Relaxed surfaces of AlCu3S4 (P-43m)

Miller indices refer to the conventional cell with roughly a = 5.2 Å. A slab's termination, or an adsorbate's site, needn't be the most stable one. Unless it was free, the lattice is the bulk crystal's, which may come from another functional.

A (110) slab (3 Al, 9 Cu and 12 S atoms), relaxed in r2SCAN with the first 8 atoms held:
24
Lattice="5.2309 0 0 0 7.3975 0 0 0 23.3897" pbc="T T F"
S 1.306 0 10.774
Cu 2.615 1.849 10.772
S 1.306 3.699 10.769
Cu 2.615 5.548 10.772
Al 0 0 12.621
S 3.925 1.847 12.621
Cu 0 3.699 12.621
S 3.925 5.551 12.621
S 1.205 3.699 6.949
S 1.435 0 6.991
Cu 2.317 1.895 7.523
Cu 2.317 5.502 7.523
Cu 0.171 0 8.795
Al 0.034 3.699 8.856
S 3.984 1.811 8.956
S 3.984 5.586 8.956
S 1.357 0 14.44
S 1.399 3.699 14.425
Cu 2.711 1.817 14.591
Cu 2.711 5.581 14.591
Al 4.897 3.699 15.802
Cu 4.902 0 15.855
S 3.948 1.871 16.508
S 3.948 5.527 16.508

A (111) slab (4 Al, 12 Cu and 16 S atoms), relaxed in r2SCAN with the first 16 atoms held:
32
Lattice="7.3975 0 0 3.6988 6.4065 0 0 0 23.9585" pbc="T T F"
S 1.852 1.069 10.095
S 5.545 1.069 10.095
S 3.699 4.268 10.095
S 7.398 4.271 10.09
Al 3.699 2.135 10.848
Cu 7.398 2.135 10.848
Cu 5.548 5.339 10.848
Cu 9.247 5.339 10.848
S 3.699 2.135 13.11
S 7.398 2.132 13.115
S 5.545 5.34 13.115
S 9.25 5.34 13.115
Al 0 0 13.868
Cu 3.699 0 13.868
Cu 1.849 3.203 13.868
Cu 5.548 3.203 13.868
S 5.553 3.206 7.085
S 9.242 3.206 7.085
S 7.398 6.401 7.085
S 0 0 7.216
Cu 1.844 1.065 7.79
Cu 5.553 1.065 7.79
Cu 3.699 4.277 7.79
Al 7.398 4.271 7.805
Al 7.398 4.271 15.547
S 0 0 16.133
Cu 1.876 1.083 16.094
Cu 5.521 1.083 16.094
Cu 3.699 4.24 16.094
S 5.593 3.229 16.297
S 9.203 3.229 16.297
S 7.398 6.355 16.297

A (221) slab (6 Al, 18 Cu and 24 S atoms), relaxed in r2SCAN with the first 20 atoms held:
48
Lattice="7.3975 0 0 3.6988 11.0963 0 0 0 24.1652" pbc="T T F"
Cu 1.849 5.548 10.121
Cu 5.548 5.548 10.121
S 1.847 1.235 10.557
S 5.551 1.235 10.557
Cu 3.699 2.466 10.992
Al 7.398 2.466 10.992
S 3.699 9.246 11.425
S 7.398 9.244 11.43
Cu 5.548 10.48 11.864
Cu 9.247 10.48 11.864
S 5.551 6.166 12.301
S 9.244 6.166 12.301
Cu 3.699 7.398 12.736
Al 7.398 7.398 12.736
S 3.699 3.08 13.174
S 7.398 3.081 13.169
Cu 1.849 4.315 13.608
Cu 5.548 4.315 13.608
S 1.852 0.002 14.044
S 5.545 0.002 14.044
S 1.866 2.382 6.941
S 5.532 2.382 6.941
Cu 7.398 3.113 7.834
Al 3.699 3.062 7.886
S 3.699 10.419 7.932
S 7.398 10.434 8.111
Cu 1.86 0.541 8.318
Cu 5.538 0.541 8.318
S 5.537 7.377 8.804
S 9.258 7.377 8.804
Al 3.699 8.599 9.235
Cu 7.398 8.553 9.233
S 3.699 4.346 9.698
S 7.398 4.311 9.686
Al 3.699 1.217 14.541
Cu 7.398 1.295 14.621
Cu 5.493 9.059 14.767
Cu 9.302 9.059 14.767
S 7.398 7.971 14.939
S 3.699 7.867 15.105
Al 3.699 5.654 15.171
Cu 7.398 5.893 15.565
S 1.827 4.794 15.971
S 5.571 4.794 15.971
Cu 1.875 2.679 16.57
Cu 5.522 2.679 16.57
S 3.699 1.51 16.76
S 7.398 1.674 16.791

A (331) slab (9 Al, 27 Cu and 36 S atoms), relaxed in r2SCAN with the first 24 atoms held:
72
Lattice="7.3975 0 0 3.6988 16.1226 0 0 0 24.0435" pbc="T T F"
S 3.699 -0.001 10.67
S 1.852 8.063 10.674
S 5.545 8.063 10.674
S 3.699 16.12 10.676
Cu 1.849 1.273 10.973
Cu 5.548 1.273 10.973
Al 3.699 9.334 10.973
Cu 7.398 9.334 10.973
S 3.699 5.09 11.87
S 7.398 5.089 11.876
S 5.545 13.155 11.874
S 9.25 13.155 11.874
Cu 1.849 6.364 12.173
Cu 5.548 6.364 12.173
Al 3.699 14.425 12.173
Cu 7.398 14.425 12.173
S 1.847 2.123 13.074
S 5.551 2.123 13.074
S 3.699 10.181 13.07
S 7.398 10.18 13.076
Cu 3.699 3.394 13.373
Al 7.398 3.394 13.373
Cu 5.548 11.456 13.373
Cu 9.247 11.456 13.373
S 3.699 0.763 6.934
S 5.568 8.921 6.938
S 9.227 8.921 6.938
S 7.398 0.949 7.078
Cu 1.902 1.714 7.724
Cu 5.495 1.714 7.724
Cu 3.699 9.707 7.764
Al 7.398 9.677 7.832
S 3.699 5.943 8.205
S 5.532 14.051 8.267
S 9.263 14.051 8.267
S 7.398 6.014 8.374
Cu 1.845 7.218 8.487
Cu 5.553 7.218 8.487
Al 7.398 15.272 8.522
Cu 3.699 15.37 8.491
S 1.838 3.02 9.489
S 5.56 3.02 9.489
S 3.699 11.056 9.509
S 7.398 11.109 9.522
Al 3.699 4.334 9.724
Cu 5.518 12.382 9.719
Cu 9.277 12.382 9.719
Cu 7.398 4.323 9.752
S 1.883 7.285 14.236
S 5.515 7.285 14.236
S 3.699 15.368 14.226
S 7.398 15.333 14.256
Al 7.398 8.496 14.627
Cu 1.838 0.496 14.714
Cu 5.56 0.496 14.714
Cu 3.699 8.629 14.746
Al 7.398 13.293 15.057
Cu 1.849 5.349 15.223
Cu 5.549 5.349 15.223
Cu 3.699 13.434 15.195
S 7.398 4.199 15.509
S 3.699 4.245 15.619
S 5.519 12.299 15.619
S 9.276 12.299 15.619
Al 3.699 2.178 16.404
Cu 7.398 2.197 16.451
Cu 5.59 10.255 16.461
Cu 9.205 10.255 16.461
S 7.398 9.068 16.789
S 3.699 9.293 16.845
S 1.864 1.135 16.901
S 5.533 1.135 16.901

A (210) slab (5 Al, 15 Cu and 20 S atoms), relaxed in r2SCAN with the first 14 atoms held:
40
Lattice="5.2309 0 0 0 11.6966 0 0 0 27.0062" pbc="T T F"
Cu 0 1.17 11.749
Cu 2.615 7.018 11.749
S 3.925 2.927 12.334
S 1.306 8.773 12.331
Al 0 4.679 12.918
Cu 2.615 10.527 12.918
S 1.306 0.584 13.506
S 3.925 6.43 13.502
Cu 2.615 2.339 14.088
Cu 0 8.188 14.088
S 1.306 4.095 14.67
S 3.925 9.945 14.674
Al 0 0 15.258
Cu 2.615 5.848 15.258
S 3.815 0.782 7.43
Cu 0.047 11.098 8.132
S 3.932 4.197 8.648
Al 4.829 2.224 8.715
S 1.483 9.713 8.838
Cu 2.662 11.612 9.258
Cu 4.897 5.753 9.838
S 1.355 1.756 10.002
S 3.922 7.664 10.036
Cu 2.697 3.566 10.468
Al 0.06 9.359 10.524
S 1.337 5.246 11.183
S 3.925 11.105 11.153
S 3.983 1.82 15.828
S 1.29 7.587 15.863
Cu 2.638 9.356 16.49
Cu 0.188 3.449 16.563
S 3.986 5.19 16.92
S 1.316 11.124 16.981
Cu 2.272 1.361 17.155
Al 5.172 7.021 17.649
S 4.06 8.875 18.201
S 1.506 3.019 18.27
Cu 2.336 5.062 18.364
Cu 2.523 7.589 18.917
S 0.949 6.292 19.539

A (211) slab (5 Al, 15 Cu and 20 S atoms), relaxed in r2SCAN with the first 16 atoms held:
40
Lattice="7.3975 0 0 0 9.0601 0 0 0 23.7497" pbc="T T F"
Cu 0 0 10.273
Al 3.699 0 10.273
S 0 2.266 10.27
S 3.699 2.262 10.273
Cu 1.849 3.02 11.341
Cu 5.548 3.02 11.341
S 1.847 5.286 11.343
S 5.551 5.286 11.343
Al 0 6.04 12.409
Cu 3.699 6.04 12.409
S 0 8.302 12.409
S 3.699 8.306 12.406
Cu 1.849 0 13.476
Cu 5.548 0 13.476
S 1.852 2.266 13.478
S 5.545 2.266 13.478
S 1.796 2.624 6.826
S 5.612 2.619 6.827
Cu 2.036 0.791 7.843
Cu 5.378 0.781 7.836
Cu 3.704 3.037 8.009
Al 0.005 3.16 8.107
S 0.003 5.396 8.146
S 3.699 5.231 8.182
Cu 5.502 5.949 9.15
Cu 1.897 5.953 9.154
S 1.87 8.247 9.233
S 5.527 8.244 9.236
Al 3.738 3.043 14.546
S 0.01 5.241 14.528
Cu 0.015 2.923 14.637
S 3.588 5.3 14.575
Cu 5.526 6.223 15.016
Cu 1.769 6.471 15.076
Al 7.126 0.504 15.704
S 5.362 8.261 15.764
S 1.708 8.549 15.856
Cu 3.612 0.563 16.13
S 4.4 2.498 16.735
S 6.579 2.443 16.756
